Relaxed point defects in Co2P3As (P21)

Each is one defect in a periodic cell, named by the atoms that it adds and removes. Nearby atoms may have rearranged, and its site needn't be the most stable one. Unless it was free, the lattice is the bulk crystal's, which may come from another functional.

One interstitial P atom (As12Co24P37, charge +4, atomic moments summing to 0.9 μB), loosely relaxed in r2SCAN:
73
Lattice="0.899 0 10.3128 7.9801 -5.6051 -5.1419 7.9801 5.6051 -5.1419" pbc="T T T"
Co 13.352 -0.019 -7.926
P 12.693 -2.083 -7.357
As 12.997 0.74 -5.74
P 10.102 -3.557 -5.53
P 10.13 2.037 -5.464
Co 12.107 -2.752 -5.338
Co 15.091 0.043 -4.958
Co 9.483 0.024 -4.948
P 11.492 -0.753 -4.783
As 8.605 -2.09 -4.557
As 8.601 3.546 -4.583
P 6.186 -3.504 -3.154
P 6.148 2.112 -3.188
P 11.809 2.121 -3.204
P 8.894 -4.882 -2.955
P 8.863 0.712 -2.964
P 14.505 0.719 -2.935
Co 5.364 -0.024 -2.788
Co 10.97 -0.038 -2.81
Co 8.24 -2.83 -2.362
Co 8.221 2.788 -2.429
P 10.325 3.539 -2.305
P 4.736 -2.081 -2.216
P 10.332 -2.103 -2.221
P 7.408 -0.706 -2.026
P 13.037 -0.711 -1.985
P 7.416 4.921 -2.016
As 10.891 0.821 -0.756
As 4.998 0.752 -0.614
P 7.562 2.183 -0.536
P 7.726 -3.574 -0.407
P 13.37 2.07 -0.347
Co 9.781 2.896 -0.333
Co 9.758 -2.794 -0.183
Co 4.138 -2.745 -0.207
Co 1.509 0.046 0.165
Co 12.759 0.043 0.211
Co 7.14 0.071 0.191
P 3.519 -0.74 0.372
P 14.762 -0.747 0.418
P 9.122 4.86 0.371
P 8.977 -1.008 0.499
As 6.229 -2.093 0.591
As 11.868 -2.081 0.602
As 6.175 3.581 0.631
P 9.053 1.148 0.674
P 9.465 -3.538 2.022
P 3.817 2.102 1.978
P 12.175 0.707 2.243
Co 3.003 -0.015 2.347
P 6.468 0.691 2.255
Co 8.627 5.565 2.373
Co 8.632 -0.057 2.459
P 9.482 2.091 2.598
Co 5.875 -2.825 2.789
Co 11.497 -2.833 2.802
Co 5.884 2.763 2.793
Co 11.528 2.772 2.832
P 7.98 -2.141 2.989
P 7.909 3.578 2.998
P 5.028 -0.722 3.17
P 10.722 -0.729 3.214
As 8.281 -4.873 4.585
As 2.661 0.711 4.554
As 8.269 0.722 4.673
P 5.368 2.044 4.783
Co 7.391 -2.766 4.986
Co 7.368 2.852 4.995
Co 4.749 0.034 5.345
P 6.736 -0.787 5.557
As 3.855 -2.078 5.769
P 4.166 0.718 7.354
P 2.715 -0.687 8.317

Co in place of one As atom (As11Co25P36, charge +2, atomic moments summing to 1.9 μB), loosely relaxed in r2SCAN:
72
Lattice="0.899 0 10.3128 7.9801 -5.6051 -5.1419 7.9801 5.6051 -5.1419" pbc="T T T"
Co 13.328 -0.028 -7.917
P 12.661 -2.081 -7.334
As 13.041 0.774 -5.751
P 10.058 -3.659 -5.585
P 10.104 2.085 -5.551
Co 12.043 -2.744 -5.301
Co 15.095 0.04 -4.951
Co 9.52 0.117 -4.999
P 11.559 -0.675 -4.743
As 8.579 3.504 -4.552
Co 9.788 -2.038 -4.262
P 6.177 -3.504 -3.143
P 6.159 2.113 -3.129
P 11.806 2.12 -3.129
P 8.863 -4.91 -2.938
P 8.869 0.724 -2.947
P 14.509 0.718 -2.92
Co 5.357 -0.01 -2.763
Co 10.966 -0.015 -2.782
Co 8.166 -2.858 -2.37
Co 8.224 2.779 -2.353
P 4.709 -2.078 -2.204
P 10.319 3.517 -2.185
P 10.317 -2.101 -2.145
P 7.406 -0.712 -2.03
P 13.025 -0.7 -1.976
P 7.404 4.888 -1.99
As 4.985 0.74 -0.553
As 10.623 0.728 -0.564
P 7.728 -3.56 -0.391
P 7.72 2.054 -0.377
P 13.381 2.042 -0.344
Co 4.141 -2.753 -0.169
Co 9.739 2.842 -0.164
Co 9.741 -2.76 -0.147
Co 1.485 0.001 0.175
Co 12.737 0.027 0.198
Co 7.101 0.052 0.184
P 3.507 -0.762 0.405
P 14.742 -0.77 0.419
P 9.112 -0.748 0.407
P 9.12 4.841 0.411
As 6.244 -2.06 0.593
As 11.851 -2.088 0.601
As 6.214 3.534 0.599
P 9.43 -3.509 2.041
P 3.825 2.087 2.034
P 9.431 2.104 2.008
P 6.516 0.716 2.22
P 12.131 0.711 2.21
Co 2.987 -0.032 2.385
Co 8.608 -0.016 2.388
Co 8.611 5.573 2.392
Co 5.885 -2.824 2.813
Co 11.462 -2.837 2.801
Co 5.868 2.777 2.799
Co 11.498 2.778 2.788
P 7.991 -2.083 3.005
P 7.964 3.512 2.967
P 5.058 -0.708 3.164
P 10.64 -0.685 3.161
As 8.261 -4.893 4.596
As 2.638 0.721 4.596
As 8.281 0.72 4.598
P 5.378 2.032 4.781
Co 7.377 2.835 4.992
Co 7.395 -2.784 5.05
Co 4.765 0.029 5.335
P 6.796 -0.767 5.593
As 3.88 -2.08 5.731
P 4.158 0.705 7.361
P 2.689 -0.725 8.294

Co in place of one As atom (As11Co25P36, charge +4), loosely relaxed in r2SCAN:
72
Lattice="0.899 0 10.3128 7.9801 -5.6051 -5.1419 7.9801 5.6051 -5.1419" pbc="T T T"
Co 13.321 -0.028 -7.921
P 12.653 -2.081 -7.343
As 13.046 0.792 -5.763
P 10.045 -3.641 -5.563
P 10.103 2.052 -5.553
Co 12.055 -2.742 -5.301
Co 9.508 0.078 -5
Co 15.096 0.049 -4.949
P 11.582 -0.683 -4.739
As 8.585 3.505 -4.582
Co 9.909 -2.041 -4.232
P 6.18 -3.51 -3.135
P 6.165 2.103 -3.099
P 11.809 2.118 -3.125
P 8.86 -4.908 -2.937
P 8.888 0.725 -2.941
P 14.518 0.73 -2.915
Co 5.372 -0.019 -2.757
Co 10.991 -0.011 -2.775
Co 8.16 -2.86 -2.364
Co 8.21 2.78 -2.358
P 4.704 -2.081 -2.203
P 10.317 3.524 -2.184
P 10.298 -2.092 -2.148
P 7.408 -0.726 -2.056
P 13.036 -0.697 -1.994
P 7.392 4.888 -1.999
As 10.612 0.748 -0.551
As 4.983 0.744 -0.536
P 7.734 -3.559 -0.393
P 13.376 2.044 -0.352
P 7.719 2.05 -0.378
Co 4.13 -2.756 -0.174
Co 9.735 2.853 -0.164
Co 9.757 -2.752 -0.147
Co 1.482 0.006 0.175
Co 12.723 0.037 0.187
Co 7.089 0.056 0.173
P 3.49 -0.775 0.401
P 14.734 -0.769 0.414
P 9.099 -0.748 0.395
P 9.125 4.85 0.414
As 6.231 -2.063 0.589
As 11.847 -2.076 0.584
As 6.212 3.549 0.583
P 3.836 2.069 2.037
P 9.421 2.099 2.014
P 9.43 -3.519 2.076
P 6.504 0.715 2.218
P 12.115 0.705 2.21
Co 2.992 -0.028 2.382
Co 8.598 -0.019 2.384
Co 8.617 5.578 2.39
Co 5.882 -2.819 2.812
Co 11.452 -2.846 2.802
Co 5.856 2.776 2.802
Co 11.485 2.772 2.786
P 7.973 -2.079 2.997
P 7.957 3.519 2.966
P 10.624 -0.703 3.15
P 5.049 -0.714 3.165
As 8.261 -4.884 4.602
As 2.651 0.729 4.599
As 8.285 0.725 4.595
P 5.387 2.03 4.788
Co 7.384 -2.783 5.05
Co 7.386 2.838 5.001
Co 4.777 0.033 5.335
P 6.801 -0.781 5.6
As 3.877 -2.07 5.73
P 4.171 0.704 7.369
P 2.683 -0.726 8.293

Co in place of one As atom (As11Co25P36, charge -2), relaxed in r2SCAN:
72
Lattice="0.899 0 10.3128 7.9801 -5.6051 -5.1419 7.9801 5.6051 -5.1419" pbc="T T T"
Co 13.355 -0.017 -7.921
P 12.696 -2.087 -7.345
As 13.025 0.743 -5.725
P 10.122 2.055 -5.52
P 10.07 -3.448 -5.436
Co 12.156 -2.757 -5.326
Co 9.535 0.053 -4.961
Co 15.109 0.025 -4.928
P 11.529 -0.742 -4.765
Co 8.71 -2.205 -4.475
As 8.612 3.522 -4.545
P 6.218 -3.484 -3.161
P 6.182 2.113 -3.151
P 11.812 2.118 -3.145
P 8.876 -4.91 -2.897
P 8.885 0.69 -2.946
P 14.508 0.714 -2.916
Co 5.373 -0.016 -2.767
Co 10.99 -0.004 -2.801
P 10.196 -2.097 -2.488
Co 8.163 -2.892 -2.293
Co 8.238 2.767 -2.344
P 4.728 -2.083 -2.203
P 10.341 3.517 -2.187
P 7.417 -0.728 -1.998
P 13.022 -0.705 -1.975
P 7.414 4.886 -1.965
As 5.024 0.732 -0.573
As 10.638 0.712 -0.582
P 7.751 2.039 -0.361
P 13.363 2.05 -0.362
P 7.745 -3.562 -0.336
Co 4.141 -2.743 -0.182
Co 9.755 2.844 -0.166
Co 9.745 -2.771 -0.135
Co 7.127 0.033 0.202
Co 12.742 0.034 0.208
Co 1.497 0.064 0.21
P 9.14 -0.768 0.407
P 3.512 -0.737 0.398
P 14.761 -0.745 0.409
P 9.146 4.859 0.413
As 6.251 -2.084 0.619
As 11.854 -2.087 0.586
As 6.26 3.514 0.616
P 9.464 -3.483 2.021
P 3.83 2.11 1.973
P 9.451 2.108 2.014
P 6.543 0.706 2.226
P 12.152 0.707 2.225
Co 3.008 -0.023 2.386
Co 8.639 -0.017 2.393
Co 8.632 5.586 2.399
Co 5.865 -2.828 2.791
Co 11.506 -2.824 2.821
Co 5.89 2.769 2.807
Co 11.509 2.785 2.807
P 7.983 3.518 2.972
P 8.034 -2.086 3.055
P 5.07 -0.703 3.181
P 10.676 -0.71 3.206
As 8.281 -4.848 4.595
As 2.669 0.746 4.585
As 8.303 0.707 4.614
P 5.386 2.049 4.789
Co 7.356 -2.774 5.005
Co 7.406 2.847 4.991
Co 4.775 0.039 5.356
P 6.816 -0.77 5.58
As 3.888 -2.08 5.747
P 4.177 0.724 7.383
P 2.708 -0.682 8.335

Co in place of one As atom (As11Co25P36, charge +1, atomic moments summing to 1 μB), loosely relaxed in r2SCAN:
72
Lattice="0.899 0 10.3128 7.9801 -5.6051 -5.1419 7.9801 5.6051 -5.1419" pbc="T T T"
Co 13.327 -0.027 -7.916
P 12.661 -2.082 -7.333
As 13.032 0.761 -5.742
P 10.057 -3.652 -5.592
P 10.104 2.084 -5.551
Co 12.049 -2.747 -5.299
Co 15.097 0.04 -4.951
Co 9.523 0.12 -4.993
P 11.544 -0.689 -4.734
As 8.582 3.503 -4.552
Co 9.74 -2.056 -4.271
P 6.172 -3.499 -3.147
P 6.159 2.111 -3.13
P 11.803 2.119 -3.126
P 8.86 -4.906 -2.947
P 8.869 0.714 -2.947
P 14.509 0.719 -2.919
Co 5.349 -0.008 -2.768
Co 10.972 -0.017 -2.773
Co 8.161 -2.853 -2.387
Co 8.225 2.777 -2.351
P 4.709 -2.077 -2.202
P 10.333 -2.107 -2.155
P 10.319 3.518 -2.186
P 7.402 -0.706 -2.014
P 13.033 -0.704 -1.972
P 7.406 4.893 -1.988
As 4.99 0.735 -0.562
As 10.625 0.723 -0.563
P 7.728 -3.556 -0.4
P 7.721 2.049 -0.376
P 13.38 2.045 -0.341
Co 4.142 -2.755 -0.167
Co 9.729 -2.764 -0.15
Co 9.739 2.841 -0.166
Co 1.488 0.001 0.171
Co 7.108 0.046 0.19
Co 12.738 0.028 0.202
P 3.511 -0.76 0.406
P 9.114 -0.754 0.409
P 14.743 -0.766 0.42
P 9.121 4.843 0.411
As 6.245 -2.065 0.593
As 11.849 -2.086 0.604
As 6.222 3.529 0.606
P 9.423 -3.502 2.016
P 3.822 2.099 2.038
P 9.435 2.106 2.006
P 6.525 0.715 2.22
P 12.132 0.71 2.214
Co 2.985 -0.027 2.384
Co 8.614 -0.017 2.388
Co 8.611 5.573 2.391
Co 5.882 -2.824 2.815
Co 11.469 -2.834 2.797
Co 5.879 2.776 2.8
Co 11.503 2.781 2.79
P 8.002 -2.087 3.016
P 7.969 3.51 2.965
P 5.06 -0.704 3.166
P 10.643 -0.685 3.174
As 8.262 -4.89 4.594
As 2.635 0.727 4.592
As 8.278 0.715 4.599
P 5.375 2.041 4.781
Co 7.381 2.837 4.991
Co 7.397 -2.783 5.053
Co 4.76 0.032 5.337
P 6.794 -0.758 5.587
As 3.879 -2.081 5.733
P 4.156 0.711 7.358
P 2.691 -0.72 8.293

Co in place of one As atom (As11Co25P36, charge -1, atomic moments summing to 1.1 μB), loosely relaxed in r2SCAN:
72
Lattice="0.899 0 10.3128 7.9801 -5.6051 -5.1419 7.9801 5.6051 -5.1419" pbc="T T T"
Co 13.357 -0.018 -7.919
P 12.694 -2.085 -7.34
As 13.017 0.737 -5.721
P 10.06 -3.473 -5.461
P 10.119 2.061 -5.527
Co 12.131 -2.755 -5.316
Co 9.513 0.061 -4.977
Co 15.105 0.023 -4.93
P 11.512 -0.744 -4.76
Co 8.711 -2.158 -4.502
As 8.606 3.519 -4.548
P 6.229 -3.485 -3.155
P 6.182 2.114 -3.147
P 11.805 2.109 -3.144
P 8.887 -4.908 -2.902
P 8.88 0.697 -2.949
P 14.508 0.712 -2.915
Co 5.375 -0.014 -2.767
Co 10.973 -0.023 -2.794
Co 8.194 -2.887 -2.279
P 10.249 -2.113 -2.327
Co 8.239 2.772 -2.346
P 4.733 -2.083 -2.202
P 10.342 3.516 -2.188
P 7.421 -0.727 -2.001
P 13.023 -0.706 -1.975
P 7.419 4.89 -1.968
As 5.017 0.733 -0.571
As 10.64 0.718 -0.579
P 7.748 2.041 -0.365
P 13.375 2.05 -0.36
P 7.745 -3.569 -0.329
Co 4.141 -2.752 -0.18
Co 9.755 -2.765 -0.154
Co 9.757 2.844 -0.167
Co 7.125 0.035 0.196
Co 12.744 0.035 0.206
Co 1.495 0.052 0.204
P 9.138 -0.76 0.403
P 3.514 -0.743 0.397
P 14.761 -0.744 0.41
P 9.143 4.855 0.414
As 6.248 -2.08 0.613
As 11.859 -2.086 0.596
As 6.251 3.513 0.613
P 9.458 -3.489 2.024
P 3.829 2.105 1.986
P 9.451 2.11 2.009
P 6.538 0.71 2.22
P 12.157 0.711 2.224
Co 3.012 -0.027 2.384
Co 8.634 -0.016 2.386
Co 8.63 5.582 2.397
Co 5.867 -2.83 2.791
Co 11.504 -2.822 2.818
Co 5.886 2.772 2.806
Co 11.514 2.781 2.802
P 8.013 -2.085 3.023
P 7.981 3.518 2.969
P 5.07 -0.703 3.18
P 10.675 -0.703 3.187
As 8.28 -4.857 4.592
As 2.67 0.735 4.585
As 8.286 0.721 4.597
P 5.386 2.047 4.787
Co 7.386 -2.765 5.003
Co 7.399 2.852 4.99
Co 4.778 0.038 5.355
P 6.817 -0.758 5.58
As 3.893 -2.079 5.746
P 4.179 0.722 7.383
P 2.71 -0.689 8.329

Co in place of one P atom (As12Co25P35, charge +2), relaxed in r2SCAN:
72
Lattice="0.899 0 10.3128 7.9801 -5.6051 -5.1419 7.9801 5.6051 -5.1419" pbc="T T T"
Co 13.346 -0.022 -7.923
P 12.696 -2.082 -7.368
As 12.998 0.736 -5.711
P 10.141 -3.571 -5.459
P 10.102 2.038 -5.525
Co 12.117 -2.727 -5.39
Co 12.108 2.837 -5.307
Co 9.48 0.04 -4.971
Co 15.094 0.031 -4.953
P 11.486 -0.751 -4.776
As 8.597 -2.065 -4.591
As 8.59 3.522 -4.561
P 6.175 -3.515 -3.107
P 6.18 2.09 -3.144
P 11.805 2.101 -3.125
P 8.884 -4.913 -2.929
P 8.898 0.705 -2.936
P 14.522 0.724 -2.924
Co 5.371 -0.031 -2.76
Co 11.009 -0.037 -2.773
Co 8.219 -2.843 -2.367
Co 8.223 2.763 -2.355
P 4.706 -2.088 -2.193
P 10.369 -2.146 -2.211
P 10.318 3.491 -2.18
P 7.424 -0.724 -2.021
P 13.055 -0.697 -1.983
P 7.404 4.879 -1.998
As 10.622 0.729 -0.551
As 5 0.743 -0.531
P 7.746 -3.569 -0.369
P 7.727 2.04 -0.364
P 13.366 2.049 -0.365
Co 9.748 -2.758 -0.148
Co 9.739 2.841 -0.147
Co 1.504 0.024 0.188
Co 7.104 0.037 0.182
Co 12.736 0.046 0.192
P 3.507 -0.775 0.401
P 9.115 -0.759 0.401
P 14.75 -0.752 0.409
P 9.122 4.848 0.41
As 6.243 -2.084 0.576
As 11.851 -2.065 0.574
As 6.2 3.522 0.59
P 9.439 2.098 2.026
Co 3.787 2.18 1.995
P 9.451 -3.505 2.052
P 6.503 0.727 2.211
P 12.148 0.718 2.22
Co 2.976 -0.088 2.4
Co 8.616 -0.018 2.394
Co 8.634 5.589 2.4
Co 5.885 -2.829 2.787
Co 11.478 -2.834 2.807
Co 5.911 2.81 2.812
Co 11.496 2.773 2.802
P 7.973 -2.078 2.964
P 7.98 3.529 2.964
P 5.055 -0.711 3.134
P 10.673 -0.702 3.156
As 8.282 -4.87 4.603
As 2.656 0.742 4.587
As 8.263 0.738 4.596
P 5.368 2.043 4.758
Co 7.4 -2.755 4.998
Co 7.386 2.848 4.986
Co 4.751 0.036 5.339
P 6.763 -0.754 5.553
As 3.877 -2.076 5.734
P 4.165 0.709 7.375
P 2.706 -0.715 8.315

Co in place of one P atom (As12Co25P35, charge +4), loosely relaxed in r2SCAN:
72
Lattice="0.899 0 10.3128 7.9801 -5.6051 -5.1419 7.9801 5.6051 -5.1419" pbc="T T T"
Co 13.335 -0.013 -7.927
P 12.676 -2.061 -7.38
As 13.001 0.74 -5.713
P 10.166 -3.571 -5.47
P 10.12 2.045 -5.516
Co 12.169 -2.731 -5.411
Co 9.487 0.041 -4.957
Co 15.1 0.041 -4.939
P 11.499 -0.76 -4.77
As 8.617 -2.088 -4.607
As 8.597 3.528 -4.552
P 6.18 2.116 -3.17
P 6.165 -3.518 -3.135
P 11.797 2.112 -3.099
P 8.842 -4.93 -2.93
P 8.856 0.73 -2.947
P 14.505 0.718 -2.915
Co 10.967 -0.056 -2.759
Co 5.343 -0.045 -2.824
Co 8.211 -2.841 -2.368
Co 8.206 2.77 -2.345
P 4.7 -2.098 -2.218
P 10.284 3.486 -2.159
P 10.121 -1.886 -2.066
P 7.379 -0.705 -2.025
P 13.037 -0.721 -1.976
P 7.378 4.889 -1.974
As 5.098 0.797 -0.777
As 10.629 0.747 -0.526
P 7.734 -3.571 -0.361
P 13.365 2.046 -0.366
P 7.723 2.067 -0.354
Co 4.148 -2.749 -0.162
Co 9.755 -2.745 -0.179
Co 9.731 2.845 -0.134
Co 1.496 0.034 0.191
Co 12.728 0.05 0.198
Co 7.098 0.055 0.187
P 3.493 -0.759 0.414
P 9.112 -0.736 0.418
P 14.738 -0.75 0.412
P 9.126 4.856 0.426
As 6.25 -2.07 0.569
As 11.857 -2.066 0.58
As 6.195 3.538 0.626
Co 4.735 0.957 1.372
P 9.463 2.102 2.041
P 9.44 -3.51 2.061
P 12.149 0.724 2.232
P 6.621 0.77 2.323
Co 2.902 -0.125 2.427
Co 8.663 -0.025 2.409
Co 8.63 5.588 2.41
Co 5.865 -2.826 2.784
Co 11.472 -2.833 2.797
Co 5.981 2.801 2.819
Co 11.505 2.776 2.816
P 7.98 -2.082 2.96
P 8.001 3.524 2.984
P 5.051 -0.67 3.165
P 10.687 -0.704 3.177
As 8.277 -4.875 4.609
As 2.658 0.735 4.605
As 8.286 0.748 4.632
P 5.364 2.06 4.742
Co 7.401 -2.759 4.979
Co 7.397 2.855 5.005
Co 4.748 0.043 5.338
P 6.766 -0.76 5.521
As 3.877 -2.08 5.747
P 4.123 0.713 7.338
P 2.692 -0.721 8.311

Co in place of one P atom (As12Co25P35, charge -2, atomic moments summing to 2 μB), loosely relaxed in r2SCAN:
72
Lattice="0.899 0 10.3128 7.9801 -5.6051 -5.1419 7.9801 5.6051 -5.1419" pbc="T T T"
Co 13.344 -0.009 -7.942
P 12.707 -2.075 -7.407
As 12.997 0.735 -5.729
Co 12.156 -2.683 -5.459
P 10.101 2.048 -5.515
P 10.185 -3.522 -5.417
Co 9.479 0.035 -4.959
Co 15.092 0.025 -4.943
P 11.495 -0.751 -4.778
As 8.595 -2.084 -4.537
As 8.605 3.527 -4.539
P 6.167 -3.486 -3.161
P 6.182 2.109 -3.174
P 11.794 2.083 -3.131
P 8.883 -4.909 -2.912
P 8.891 0.693 -2.932
P 14.513 0.703 -2.915
Co 5.361 -0.019 -2.773
Co 10.998 -0.047 -2.773
Co 8.201 -2.836 -2.344
Co 8.225 2.752 -2.343
P 10.346 -2.165 -2.214
P 4.71 -2.081 -2.197
P 10.317 3.468 -2.185
P 7.412 -0.708 -1.979
P 13.056 -0.734 -1.979
P 7.396 4.891 -1.981
As 10.623 0.705 -0.572
As 5.004 0.762 -0.554
P 7.731 -3.564 -0.362
P 7.723 2.042 -0.36
P 13.352 2.048 -0.363
Co 4.133 -2.756 -0.176
Co 9.736 2.824 -0.15
Co 9.725 -2.767 -0.149
Co 1.517 0.048 0.21
Co 7.108 0.032 0.193
Co 12.738 0.035 0.194
P 9.117 -0.765 0.406
P 3.52 -0.746 0.428
P 14.759 -0.75 0.399
P 9.131 4.85 0.41
As 6.236 -2.086 0.603
As 11.848 -2.091 0.593
As 6.193 3.509 0.604
Co 3.754 2.141 1.949
P 9.441 -3.492 2.03
P 9.448 2.104 2.018
P 6.49 0.73 2.21
P 12.146 0.707 2.22
Co 2.948 -0.123 2.414
Co 8.621 -0.027 2.388
Co 8.638 5.586 2.389
Co 5.873 -2.838 2.798
Co 11.491 -2.824 2.791
Co 5.971 2.808 2.805
Co 11.503 2.774 2.813
P 7.972 -2.088 2.966
P 8.005 3.518 2.971
P 5.036 -0.692 3.156
P 10.671 -0.709 3.174
As 8.294 -4.868 4.592
As 2.656 0.736 4.556
As 8.272 0.729 4.581
P 5.361 2.057 4.716
Co 7.38 -2.753 4.983
Co 7.414 2.846 5.002
Co 4.754 0.04 5.346
P 6.764 -0.744 5.555
As 3.87 -2.079 5.752
P 4.162 0.723 7.366
P 2.703 -0.691 8.337

Co in place of one P atom (As12Co25P35, charge +1, atomic moments summing to 3 μB), relaxed in r2SCAN:
72
Lattice="0.899 0 10.3128 7.9801 -5.6051 -5.1419 7.9801 5.6051 -5.1419" pbc="T T T"
Co 13.344 -0.016 -7.933
P 12.696 -2.078 -7.378
As 13.004 0.734 -5.733
P 10.131 -3.554 -5.473
P 10.098 2.043 -5.522
Co 12.142 -2.716 -5.393
Co 12.113 2.832 -5.322
Co 9.474 0.04 -4.956
Co 15.101 0.032 -4.948
P 11.487 -0.728 -4.783
As 8.589 -2.083 -4.557
As 8.593 3.519 -4.554
P 6.175 -3.494 -3.167
P 6.179 2.096 -3.151
P 11.808 2.105 -3.141
P 8.869 -4.912 -2.935
P 8.869 0.708 -2.94
P 14.519 0.712 -2.925
Co 5.36 -0.028 -2.768
Co 10.98 -0.025 -2.767
Co 8.23 -2.832 -2.356
Co 8.223 2.769 -2.347
P 4.713 -2.09 -2.2
P 10.266 -2.048 -2.156
P 10.317 3.479 -2.177
P 7.41 -0.711 -1.985
P 13.055 -0.692 -1.979
P 7.4 4.897 -1.984
As 5.009 0.733 -0.551
As 10.629 0.725 -0.551
P 7.74 -3.571 -0.373
P 7.731 2.029 -0.364
P 13.355 2.043 -0.363
Co 9.743 -2.763 -0.162
Co 9.736 2.836 -0.151
Co 1.507 0.03 0.202
Co 7.116 0.023 0.19
Co 12.737 0.038 0.199
P 3.508 -0.777 0.391
P 9.127 -0.762 0.408
P 14.753 -0.754 0.405
P 9.133 4.85 0.41
As 6.241 -2.092 0.594
As 11.858 -2.088 0.607
As 6.22 3.525 0.584
P 9.443 -3.496 2.025
P 9.446 2.097 2.024
Co 3.835 2.226 1.99
P 6.501 0.704 2.204
P 12.147 0.711 2.224
Co 2.96 -0.115 2.38
Co 8.618 -0.032 2.39
Co 8.642 5.588 2.387
Co 5.876 -2.842 2.795
Co 11.492 -2.829 2.812
Co 5.951 2.805 2.797
Co 11.5 2.771 2.811
P 7.971 -2.089 2.972
P 8.008 3.523 2.977
P 5.046 -0.722 3.164
P 10.672 -0.708 3.171
As 8.287 -4.872 4.588
As 2.661 0.72 4.561
As 8.266 0.726 4.59
P 5.365 2.039 4.737
Co 7.38 -2.761 4.985
Co 7.401 2.842 4.995
Co 4.758 0.028 5.344
P 6.764 -0.756 5.56
As 3.873 -2.084 5.756
P 4.167 0.718 7.365
P 2.704 -0.703 8.325

Co in place of one P atom (As12Co25P35, charge -1, atomic moments summing to 1.2 μB), loosely relaxed in r2SCAN:
72
Lattice="0.899 0 10.3128 7.9801 -5.6051 -5.1419 7.9801 5.6051 -5.1419" pbc="T T T"
Co 13.344 -0.012 -7.937
P 12.697 -2.076 -7.396
As 12.999 0.735 -5.732
P 10.1 2.045 -5.518
P 10.164 -3.536 -5.425
Co 12.136 -2.699 -5.442
Co 9.477 0.036 -4.958
Co 15.092 0.025 -4.942
P 11.493 -0.745 -4.784
As 8.591 -2.08 -4.539
As 8.601 3.52 -4.544
P 6.171 -3.491 -3.165
P 6.18 2.105 -3.163
P 11.804 2.101 -3.144
P 8.872 -4.908 -2.919
P 8.889 0.698 -2.934
P 14.511 0.704 -2.918
Co 5.361 -0.022 -2.771
Co 10.997 -0.038 -2.777
Co 8.206 -2.835 -2.349
Co 8.227 2.761 -2.342
P 4.713 -2.084 -2.201
P 10.34 -2.144 -2.212
P 10.317 3.482 -2.183
P 7.413 -0.71 -1.98
P 13.055 -0.724 -1.975
P 7.398 4.893 -1.977
As 10.627 0.71 -0.57
As 5.007 0.751 -0.555
P 7.735 -3.567 -0.367
P 7.725 2.038 -0.359
P 13.354 2.044 -0.365
Co 4.133 -2.76 -0.182
Co 9.734 -2.768 -0.158
Co 9.738 2.831 -0.155
Co 1.511 0.037 0.212
Co 7.112 0.029 0.192
Co 12.739 0.034 0.197
P 3.518 -0.755 0.404
P 9.121 -0.766 0.402
P 14.759 -0.75 0.404
P 9.128 4.848 0.41
As 6.239 -2.09 0.599
As 11.847 -2.09 0.599
As 6.189 3.508 0.605
P 9.441 -3.496 2.027
P 9.445 2.102 2.019
Co 3.796 2.213 1.98
P 6.494 0.723 2.208
P 12.146 0.708 2.22
Co 2.959 -0.1 2.394
Co 8.617 -0.028 2.385
Co 8.635 5.585 2.39
Co 5.875 -2.838 2.795
Co 11.487 -2.827 2.799
Co 5.962 2.802 2.819
Co 11.502 2.773 2.813
P 7.973 -2.089 2.967
P 8.002 3.518 2.975
P 5.046 -0.704 3.157
P 10.67 -0.709 3.173
As 8.293 -4.87 4.589
As 2.655 0.727 4.562
As 8.271 0.726 4.582
P 5.361 2.047 4.733
Co 7.38 -2.755 4.982
Co 7.41 2.844 5.002
Co 4.755 0.034 5.346
P 6.765 -0.748 5.557
As 3.873 -2.084 5.754
P 4.164 0.718 7.368
P 2.702 -0.696 8.333

As in place of one Co atom (As13Co23P36, charge +2), relaxed in r2SCAN:
72
Lattice="0.899 0 10.3128 7.9801 -5.6051 -5.1419 7.9801 5.6051 -5.1419" pbc="T T T"
Co 13.341 -0.023 -7.914
P 12.687 -2.093 -7.342
As 12.991 0.735 -5.724
P 10.091 -3.568 -5.529
P 10.072 2.052 -5.541
Co 12.1 -2.777 -5.335
Co 9.41 0.047 -5.006
P 11.438 -0.762 -4.915
Co 15.084 0.03 -4.93
As 8.603 -2.084 -4.558
As 8.594 3.533 -4.565
P 6.172 -3.509 -3.154
P 6.158 2.105 -3.177
P 11.872 2.292 -3.199
P 8.653 0.741 -3.09
P 8.875 -4.914 -2.935
P 14.552 0.722 -2.895
Co 5.348 -0.03 -2.79
As 11.217 -0.045 -2.727
Co 8.224 -2.849 -2.356
Co 8.22 2.761 -2.374
P 10.324 -2.279 -2.182
P 4.71 -2.085 -2.213
P 10.319 3.514 -2.194
P 7.4 -0.72 -1.982
P 7.403 4.892 -1.977
P 13.265 -0.737 -1.823
As 5.016 0.728 -0.599
P 7.729 -3.575 -0.364
As 10.65 0.756 -0.369
P 7.725 2.053 -0.377
P 13.363 2.057 -0.335
Co 9.749 -2.774 -0.162
Co 4.115 -2.748 -0.189
Co 9.74 2.843 -0.169
Co 1.497 0.036 0.186
Co 7.121 0.038 0.182
Co 12.763 0.037 0.25
P 9.118 -0.771 0.399
P 14.781 -0.752 0.431
P 3.506 -0.741 0.375
P 9.116 4.842 0.404
As 6.245 -2.082 0.595
As 11.863 -2.093 0.614
As 6.224 3.517 0.599
P 9.438 -3.511 2.014
P 3.849 2.067 1.987
P 9.452 2.101 2.002
P 6.534 0.71 2.207
P 12.143 0.722 2.244
Co 3.002 -0.039 2.369
Co 8.618 -0.033 2.384
Co 8.641 5.578 2.385
Co 5.888 -2.823 2.815
Co 11.491 -2.835 2.803
Co 5.907 2.762 2.807
Co 11.498 2.781 2.811
P 7.98 -2.093 2.962
P 7.997 3.509 2.961
P 10.656 -0.713 3.137
P 5.064 -0.693 3.171
As 8.286 -4.87 4.587
As 2.645 0.706 4.577
As 8.211 0.741 4.552
P 5.373 2.039 4.784
Co 7.39 -2.758 4.987
Co 7.384 2.845 4.981
Co 4.748 0.036 5.342
P 6.75 -0.761 5.546
As 3.873 -2.076 5.755
P 4.158 0.709 7.367
P 2.7 -0.704 8.321
